Relaxed crystal structures

Sr4HfV3O12 (Im-3m), relaxed in r2SCAN:
{"group": "Im-3m", "cell": {"a": 7.827}, "sites": [["Sr", "8c", 0.25, 0.25, 0.25], ["Hf", "2a", 0, 0, 0], ["V", "6b", 0, 0.5, 0.5], ["O", "12e", 0.2593, 0, 0], ["O", "12d", 0.25, 0, 0.5]]}

Sr4TaV3O12 (Im-3m), relaxed in r2SCAN:
{"group": "Im-3m", "cell": {"a": 7.808}, "sites": [["Sr", "8c", 0.25, 0.25, 0.25], ["Ta", "2a", 0, 0, 0], ["V", "6b", 0, 0.5, 0.5], ["O", "12e", 0.2509, 0, 0], ["O", "12d", 0.25, 0, 0.5]]}

Sr8ScHfV6O24 (Pm-3m), relaxed in r2SCAN:
{"group": "Pm-3m", "cell": {"a": 7.803}, "sites": [["Sr", "8g", 0.2527, 0.2527, 0.2527], ["Hf", "1a", 0, 0, 0], ["Sc", "1b", 0.5, 0.5, 0.5], ["V", "3c", 0, 0.5, 0.5], ["V", "3d", 0.5, 0, 0], ["O", "6e", 0.2597, 0, 0], ["O", "6f", 0.2377, 0.5, 0.5], ["O", "12h", 0.2475, 0.5, 0]]}

Sr4ScV3O12 (Im-3m), relaxed in r2SCAN:
{"group": "Im-3m", "cell": {"a": 7.783}, "sites": [["Sr", "8c", 0.25, 0.25, 0.25], ["Sc", "2a", 0, 0, 0], ["V", "6b", 0, 0.5, 0.5], ["O", "12e", 0.2628, 0, 0], ["O", "12d", 0.25, 0, 0.5]]}

Sr7LaSc2V6O24 (C2/m), relaxed in r2SCAN:
{"group": "C2/m", "cell": {"a": 11.005, "b": 10.982, "c": 7.834, "beta": 90.19}, "sites": [["Sr", "2a", 0, 0, 0], ["Sr", "2b", 0, 0.5, 0], ["Sr", "2c", 0, 0, 0.5], ["Sr", "4e", 0.25, 0.25, 0], ["Sr", "4f", 0.25, 0.25, 0.5], ["La", "2d", 0, 0.5, 0.5], ["Sc", "4i", 0.2487, 0, 0.7507], ["V", "4i", 0.2473, 0, 0.249], ["V", "8j", 0.0006, 0.2506, 0.7518], ["O", "4g", 0, 0.2438, 0], ["O", "4h", 0, 0.2632, 0.5], ["O", "4i", 0.2434, 0, 0.0111], ["O", "4i", 0.2628, 0, 0.4896], ["O", "8j", 0.1176, 0.1313, 0.7407], ["O", "8j", 0.1183, 0.3704, 0.2462], ["O", "8j", 0.1247, 0.3777, 0.7554], ["O", "8j", 0.128, 0.1231, 0.2578]]}

Sr4TiV3O12 (Im-3m), relaxed in r2SCAN:
{"group": "Im-3m", "cell": {"a": 7.714}, "sites": [["Sr", "8c", 0.25, 0.25, 0.25], ["Ti", "2a", 0, 0, 0], ["V", "6b", 0, 0.5, 0.5], ["O", "12e", 0.2523, 0, 0], ["O", "12d", 0.25, 0, 0.5]]}

Sr7LaTi2V6O24 (R-3m), relaxed in r2SCAN:
{"group": "R-3m", "cell": {"a": 10.927, "c": 13.395}, "sites": [["La", "3a", 0, 0, 0], ["Sr", "3b", 0, 0, 0.5], ["Sr", "9d", 0.5, 0, 0.5], ["Sr", "9e", 0.5, 0, 0], ["Ti", "6c", 0, 0, 0.2515], ["V", "18h", 0.8339, 0.1661, 0.4175], ["O", "18h", 0.916, 0.084, 0.3334], ["O", "18h", 0.0827, 0.9173, 0.1639], ["O", "18f", 0.2468, 0, 0], ["O", "18g", 0.2503, 0, 0.5]]}

Sr7LaHf2V6O24 (R-3m), relaxed in PBEsol:
{"group": "R-3m", "cell": {"a": 11.004, "c": 13.522}, "sites": [["La", "3a", 0, 0, 0], ["Sr", "3b", 0, 0, 0.5], ["Sr", "9d", 0.5, 0, 0.5], ["Sr", "9e", 0.5, 0, 0], ["Hf", "6c", 0, 0, 0.2515], ["V", "18h", 0.8338, 0.1662, 0.4182], ["O", "18h", 0.9133, 0.0867, 0.3363], ["O", "18h", 0.0848, 0.9152, 0.1615], ["O", "18f", 0.2462, 0, 0], ["O", "18g", 0.2507, 0, 0.5]]}

Sr5La3Ga2V6O24 (Cm), relaxed in PBEsol:
{"group": "Cm", "cell": {"a": 10.901, "b": 10.858, "c": 7.664, "beta": 90.06}, "sites": [["Sr", "2a", 0, 0, 0], ["Sr", "2a", 0.0006, 0, 0.5032], ["Sr", "2a", 0.5004, 0, 0.0019], ["Sr", "4b", 0.2507, 0.25, 0.5009], ["La", "2a", 0.5046, 0, 0.4987], ["La", "4b", 0.2513, 0.2481, 0.0003], ["Ga", "2a", 0.2505, 0, 0.7495], ["Ga", "2a", 0.7518, 0, 0.2507], ["V", "2a", 0.2486, 0, 0.2515], ["V", "2a", 0.7513, 0, 0.7502], ["V", "4b", 0.0011, 0.2487, 0.2529], ["V", "4b", 0.0007, 0.2492, 0.7492], ["O", "2a", 0.2324, 0, 0.0041], ["O", "2a", 0.2785, 0, 0.4982], ["O", "2a", 0.7318, 0, 0.9966], ["O", "2a", 0.7678, 0, 0.5044], ["O", "4b", 0.0233, 0.2501, 0.001], ["O", "4b", 0.1216, 0.3757, 0.2723], ["O", "4b", 0.1239, 0.3766, 0.731], ["O", "4b", 0.1253, 0.1282, 0.7341], ["O", "4b", 0.1262, 0.1256, 0.2678], ["O", "4b", 0.3745, 0.1261, 0.2297], ["O", "4b", 0.3739, 0.37, 0.2248], ["O", "4b", 0.3736, 0.3732, 0.7718], ["O", "4b", 0.376, 0.1285, 0.7758], ["O", "4b", 0.4833, 0.2471, 0.5011]]}

Sr7LaGe2V6O24 (R-3m), relaxed in PBEsol:
{"group": "R-3m", "cell": {"a": 10.809, "c": 13.237}, "sites": [["La", "3a", 0, 0, 0], ["Sr", "3b", 0, 0, 0.5], ["Sr", "9d", 0.5, 0, 0.5], ["Sr", "9e", 0.5, 0, 0], ["Ge", "6c", 0, 0, 0.2508], ["V", "18h", 0.8343, 0.1657, 0.4179], ["O", "18h", 0.9176, 0.0824, 0.3318], ["O", "18h", 0.0809, 0.9191, 0.1652], ["O", "18f", 0.2472, 0, 0], ["O", "18g", 0.2501, 0, 0.5]]}

Sr7LaGe2V6O24 (R-3m), relaxed in r2SCAN:
{"group": "R-3m", "cell": {"a": 10.866, "c": 13.307}, "sites": [["La", "3a", 0, 0, 0], ["Sr", "3b", 0, 0, 0.5], ["Sr", "9d", 0.5, 0, 0.5], ["Sr", "9e", 0.5, 0, 0], ["Ge", "6c", 0, 0, 0.2506], ["V", "18h", 0.8343, 0.1657, 0.4173], ["O", "18h", 0.9179, 0.0821, 0.3314], ["O", "18h", 0.0808, 0.9192, 0.1656], ["O", "18f", 0.247, 0, 0], ["O", "18g", 0.2501, 0, 0.5]]}

KSr7Ta2V6O24 (R-3m), relaxed in PBEsol:
{"group": "R-3m", "cell": {"a": 10.945, "c": 13.376}, "sites": [["K", "3a", 0, 0, 0], ["Sr", "3b", 0, 0, 0.5], ["Sr", "9d", 0.5, 0, 0.5], ["Sr", "9e", 0.5, 0, 0], ["Ta", "6c", 0, 0, 0.2482], ["V", "18h", 0.8328, 0.1672, 0.4154], ["O", "18h", 0.9158, 0.0842, 0.3344], ["O", "18h", 0.0858, 0.9142, 0.1675], ["O", "18f", 0.2533, 0, 0], ["O", "18g", 0.2495, 0, 0.5]]}

KBa3Sr4Ta2V6O24 (R-3m), relaxed in r2SCAN:
{"group": "R-3m", "cell": {"a": 11.115, "c": 13.584}, "sites": [["K", "3a", 0, 0, 0], ["Sr", "3b", 0, 0, 0.5], ["Ba", "9d", 0.5, 0, 0.5], ["Sr", "9e", 0.5, 0, 0], ["Ta", "6c", 0, 0, 0.2495], ["V", "18h", 0.834, 0.166, 0.4164], ["O", "18h", 0.9175, 0.0825, 0.3365], ["O", "18h", 0.0854, 0.9146, 0.1702], ["O", "18f", 0.2551, 0, 0], ["O", "18g", 0.2466, 0, 0.5]]}

Sr7LaTi2V6O24 (P4mm), relaxed in r2SCAN:
{"group": "P4mm", "cell": {"a": 5.469, "c": 15.457}, "sites": [["Sr", "1a", 0, 0, 0.1265], ["Sr", "1b", 0.5, 0.5, 0.127], ["La", "1a", 0, 0, 0.3778], ["Sr", "1b", 0.5, 0.5, 0.3777], ["Sr", "1a", 0, 0, 0.6274], ["Sr", "1b", 0.5, 0.5, 0.6269], ["Sr", "1a", 0, 0, 0.8744], ["Sr", "1b", 0.5, 0.5, 0.8744], ["Ti", "2c", 0.5, 0, 0.0007], ["V", "2c", 0.5, 0, 0.2529], ["V", "2c", 0.5, 0, 0.503], ["V", "2c", 0.5, 0, 0.7494], ["O", "2c", 0.5, 0, 0.1292], ["O", "2c", 0.5, 0, 0.379], ["O", "2c", 0.5, 0, 0.623], ["O", "2c", 0.5, 0, 0.8751], ["O", "4d", 0.2501, 0.2501, 0.0023], ["O", "4d", 0.2471, 0.2471, 0.2562], ["O", "4d", 0.2469, 0.2469, 0.4989], ["O", "4d", 0.2501, 0.2501, 0.7487]]}

Sr7LaTi2V6O24 (Amm2), relaxed in r2SCAN:
{"group": "Amm2", "cell": {"a": 7.723, "b": 10.932, "c": 10.945}, "sites": [["La", "2a", 0, 0, -0.001], ["Sr", "2a", 0, 0, 0.5], ["Sr", "4d", 0, 0.2504, 0.25], ["Sr", "2b", 0.5, 0, -0.0014], ["Sr", "2b", 0.5, 0, 0.5002], ["Sr", "4e", 0.5, 0.2509, 0.2505], ["Ti", "4c", 0.2508, 0, 0.2512], ["V", "4c", 0.2513, 0, 0.7484], ["V", "8f", 0.2511, 0.2509, 0.0003], ["O", "2a", 0, 0, 0.2549], ["O", "2a", 0, 0, 0.7544], ["O", "4d", 0, 0.25, -0.0059], ["O", "2b", 0.5, 0, 0.2393], ["O", "2b", 0.5, 0, 0.7469], ["O", "4e", 0.5, 0.2468, 0.0047], ["O", "8f", 0.2372, 0.1233, 0.1216], ["O", "8f", 0.258, 0.1259, 0.3739], ["O", "8f", 0.2475, 0.1268, 0.6227], ["O", "8f", 0.2496, 0.1248, 0.8769]]}
